Relaxed structures from a DFT study of the aqueous equilibrium [Sn(H2O)5]²⁺ + C6H4O2²⁻ ⇌ [Sn(C6H4O2)(H2O)2] + 3 H2O; ligand, in any protonation state: catecholate

They can include metastable forms and fragments. Learned potentials proposed many of the starting structures.

A dissolved species (6 C, 6 H, 3 O and 1 Sn atoms, singlet), relaxed in B3LYP-D4 in a continuum of water:
16
pbc="F F F"
Sn -0.03 2.823 1.387
O -1.361 1.251 0.89
C -0.832 0.369 0.012
C -1.494 -0.801 -0.38
C -0.897 -1.675 -1.3
C 0.364 -1.382 -1.831
C 1.037 -0.213 -1.447
C 0.451 0.666 -0.528
O 1.052 1.808 -0.122
H -2.479 -1.017 0.042
H -1.422 -2.586 -1.598
H 0.83 -2.063 -2.548
H 2.022 0.027 -1.854
O 1.075 1.218 2.873
H 0.778 1.276 3.797
H 0.906 0.298 2.606

A dissolved species (6 C, 8 H, 4 O and 1 Sn atoms, singlet), relaxed in B3LYP-D4 in a continuum of water:
19
pbc="F F F"
Sn -2.6 -0.01 -0.876
O -0.631 -0.181 -1.655
C 0.322 -0.099 -0.701
C 1.689 -0.182 -0.991
C 2.639 -0.091 0.037
C 2.225 0.084 1.362
C 0.858 0.168 1.666
C -0.101 0.079 0.65
O -1.428 0.156 0.892
H 1.999 -0.319 -2.03
H 3.703 -0.157 -0.203
H 2.963 0.155 2.165
H 0.521 0.305 2.697
O -2.197 -2.583 -0.528
O -1.989 2.541 -1.129
H -1.347 -2.71 -0.076
H -2.855 -2.973 0.071
H -1.142 2.709 -0.682
H -2.628 3.108 -0.669

A dissolved species (6 C, 4 H, 2 O and 1 Sn atoms, singlet), relaxed in B3LYP-D4 in a continuum of water:
13
pbc="F F F"
Sn -2.789 -2.061 -1.238
O -1.602 -0.434 -1.806
C -0.673 -0.095 -0.885
C 0.228 0.962 -1.063
C 1.164 1.254 -0.064
C 1.204 0.494 1.113
C 0.308 -0.565 1.301
C -0.632 -0.866 0.308
O -1.525 -1.874 0.421
H 0.186 1.547 -1.985
H 1.866 2.079 -0.206
H 1.937 0.725 1.89
H 0.328 -1.167 2.214

A dissolved species (6 C, 8 H, 4 O and 1 Sn atoms, singlet), relaxed in B3LYP-D4 in a continuum of water:
19
pbc="F F F"
Sn 2.949 1.162 -0.033
O -0.772 1.947 -0.027
C -0.854 0.615 -0.309
C -2.05 -0.053 -0.019
C -2.205 -1.414 -0.302
C -1.149 -2.124 -0.881
C 0.047 -1.464 -1.18
C 0.216 -0.093 -0.921
O 1.359 0.537 -1.272
H -2.861 0.518 0.441
H -3.147 -1.914 -0.065
H -1.251 -3.19 -1.102
H 0.881 -2.001 -1.641
O 1.688 2.762 0.45
O 1.954 0.012 1.81
H 0.17 2.256 0.116
H 1.93 3.273 1.238
H 2.106 -0.95 1.816
H 0.989 0.121 1.881

A dissolved species with 12 outer waters (6 C, 32 H, 16 O and 1 Sn atoms, singlet), relaxed in B3LYP-D4 in a continuum of water:
55
pbc="F F F"
Sn -1.659 -0.878 -0.168
O 0.338 -0.712 -0.983
C 1.305 -0.613 -0.037
C 2.663 -0.532 -0.363
C 3.624 -0.412 0.651
C 3.228 -0.371 1.992
C 1.87 -0.45 2.329
C 0.903 -0.574 1.325
O -0.424 -0.64 1.597
H 2.956 -0.56 -1.415
H 4.682 -0.349 0.387
H 3.976 -0.275 2.784
H 1.546 -0.416 3.372
O -0.94 -3.259 0.108
O -1.558 1.768 -0.221
H -1.089 -3.726 -0.753
H -1.533 -3.684 0.777
H -0.664 2.093 0.056
H -2.189 2.049 0.489
O 0.85 -2.571 -2.953
H 0.856 -2.028 -3.773
H 0.697 -1.913 -2.233
O -1.249 1.289 3.404
H -0.931 0.602 2.772
H -0.584 2.014 3.346
O 2.103 3.042 -1.928
H 1.575 2.351 -2.405
H 1.882 3.878 -2.364
O 0.91 -0.743 -5.073
H 0.117 -0.749 -5.63
H 0.758 -0.018 -4.415
O -1.138 -2.301 3.626
H -0.86 -1.671 2.914
H -1.622 -1.757 4.266
O 0.574 1.066 -3.045
H -0.318 1.488 -3.084
H 0.505 0.424 -2.293
O -1.122 -4.325 -2.404
H -0.431 -3.686 -2.728
H -1.941 -4.064 -2.851
O -3.238 2.284 1.857
H -3.385 3.214 2.085
H -2.566 1.956 2.513
O -2.459 -4.19 2.182
H -2.074 -3.505 2.788
H -3.392 -3.947 2.086
O -1.946 2.177 -2.874
H -1.99 3.123 -3.077
H -1.892 2.124 -1.887
O 0.6 3.363 3.103
H 0.776 3.244 2.141
H 0.175 4.231 3.176
O 0.968 2.579 0.493
H 1.409 2.854 -0.353
H 1.35 1.708 0.691

A dissolved species with 12 outer waters (6 C, 30 H, 15 O and 1 Sn atoms, singlet), relaxed in B3LYP-D4 in a continuum of water:
52
pbc="F F F"
Sn -1.845 0.364 0.577
O -2.91 -1.322 -0.218
C -2.156 -2.116 -1.018
C -2.624 -3.326 -1.541
C -1.798 -4.1 -2.369
C -0.505 -3.668 -2.677
C -0.026 -2.456 -2.159
C -0.841 -1.681 -1.33
O -0.43 -0.496 -0.804
H -3.638 -3.652 -1.295
H -2.173 -5.045 -2.772
H 0.138 -4.271 -3.323
H 0.983 -2.103 -2.389
O -0.966 -1.156 2.089
H -0.129 -0.793 2.497
H -1.612 -1.369 2.82
O 2.117 -0.231 0.235
H 2.314 0.682 -0.082
H 1.23 -0.416 -0.157
O 0.202 1.584 -2.425
H 0.776 1.358 -3.195
H -0.01 0.744 -1.949
O -2.888 -1.837 3.817
H -3.276 -1.075 4.274
H -3.534 -2.069 3.099
O 0.91 4.01 0.842
H 0.162 3.955 0.204
H 0.636 3.461 1.614
O 2.328 2.336 -0.819
H 1.962 2.983 -0.167
H 1.55 2.116 -1.388
O 3.996 2.513 -2.977
H 4.121 3.428 -3.272
H 3.475 2.581 -2.139
O 1.321 -0.012 2.802
H 1.957 -0.392 3.452
H 1.727 -0.097 1.897
O -4.409 -2.52 1.671
H -5.303 -2.152 1.616
H -3.903 -2.087 0.932
O 2.069 1.111 -4.389
H 1.899 1.53 -5.247
H 2.796 1.642 -3.98
O 3.073 -1.089 4.651
H 2.686 -1.862 5.092
H 3.269 -0.471 5.373
O -1.043 3.682 -1.135
H -0.622 2.989 -1.694
H -1.147 4.45 -1.717
O 0.21 2.47 3.043
H -0.744 2.3 3.041
H 0.626 1.573 2.989

A dissolved species with 12 outer waters (6 C, 34 H, 17 O and 1 Sn atoms, singlet), relaxed in B3LYP-D4 in a continuum of water:
58
pbc="F F F"
Sn -0.923 0.135 -0.201
O 1.151 -0.232 0.382
C 1.282 -0.766 1.628
C 2.53 -1.029 2.2
C 2.612 -1.575 3.49
C 1.445 -1.857 4.206
C 0.189 -1.593 3.64
C 0.096 -1.046 2.355
O -1.081 -0.762 1.765
H 3.434 -0.801 1.63
H 3.592 -1.777 3.93
H 1.505 -2.284 5.21
H -0.731 -1.807 4.19
O 0.116 0.23 -3.026
O -0.407 2.502 1.091
O -1.054 -2.28 -0.906
H 1.077 0.126 -3.218
H -0.048 1.195 -3.101
H 0.571 2.559 1.032
H -0.745 3.127 0.398
H -1.274 -2.243 -1.874
H -1.877 -2.608 -0.449
O -1.312 4.125 -0.896
H -2.256 3.974 -1.055
H -0.854 3.752 -1.69
O 0.059 3.021 -2.988
H 1.03 2.969 -2.76
H 0.012 3.504 -3.827
O 2.866 -1.62 -1.216
H 2.372 -2.471 -1.263
H 2.279 -1.058 -0.653
O 2.294 2.189 0.41
H 3.066 2.195 0.997
H 1.986 1.244 0.378
O -3.199 0.245 3.029
H -2.386 -0.19 2.656
H -2.911 1.178 3.153
O -3.315 -2.943 0.408
H -3.94 -3.502 -0.077
H -3.774 -2.07 0.513
O -1.998 2.755 3.312
H -2.514 3.563 3.173
H -1.383 2.71 2.54
O 2.849 0.034 -3.3
H 2.943 -0.663 -2.591
H 3.324 -0.294 -4.078
O -4.502 -0.487 0.75
H -4.082 -0.121 1.572
H -4.225 0.111 0.039
O 2.639 2.651 -2.3
H 2.588 2.519 -1.324
H 2.806 1.753 -2.665
O 1.216 -3.848 -1.01
H 1.091 -4.428 -1.776
H 0.371 -3.343 -0.934
O -1.4 -1.923 -3.569
H -2.298 -1.675 -3.835
H -0.901 -1.07 -3.497
